Relaxed structures from a DFT study of these cases:
- cleavage on the (001) plane of WSi2 (I4/mmm); C11b structure
- the (001) surface of WSi2 (I4/mmm); C11b structure, cut between atomic planes 1.32 Å apart, with Si outermost on both sides

They can include metastable forms, forms that only their symmetry keeps from distorting, and reference structures, such as a clean host or a free molecule. Many lattices were held, and may come from another functional. Learned potentials proposed many of the starting structures, and made any amorphous part.

The crystal (WSi2), relaxed in r2SCAN with the lattice free:
{"group": "I4/mmm", "cell": {"a": 3.211, "c": 7.8}, "sites": [["Si", "4e", 0, 0, 0.3349], ["W", "2a", 0, 0, 0]]}

A slab (8 Si and 4 W atoms), relaxed in r2SCAN with the first 4 atoms held:
12
Lattice="3.2106 0 0 0 3.2106 0 0 0 26.8" pbc="T T F"
W 0 0 11.438
Si 1.605 1.606 12.726
Si 0 0 14.05
W 1.605 1.606 15.338
Si 0 0 6.319
W 1.605 1.606 7.571
Si 0 0 8.834
Si 1.605 1.606 10.129
Si 0 0 16.648
Si 1.605 1.606 17.942
W 0 0 19.205
Si 1.605 1.606 20.457

The crystal (WSi2), relaxed in PBEsol with the lattice free:
{"group": "I4/mmm", "cell": {"a": 3.203, "c": 7.816}, "sites": [["Si", "4e", 0, 0, 0.3346], ["W", "2a", 0, 0, 0]]}

The crystal (WSi2), relaxed in RPBE with the lattice free:
{"group": "I4/mmm", "cell": {"a": 3.241, "c": 7.89}, "sites": [["Si", "4e", 0, 0, 0.3345], ["W", "2a", 0, 0, 0]]}
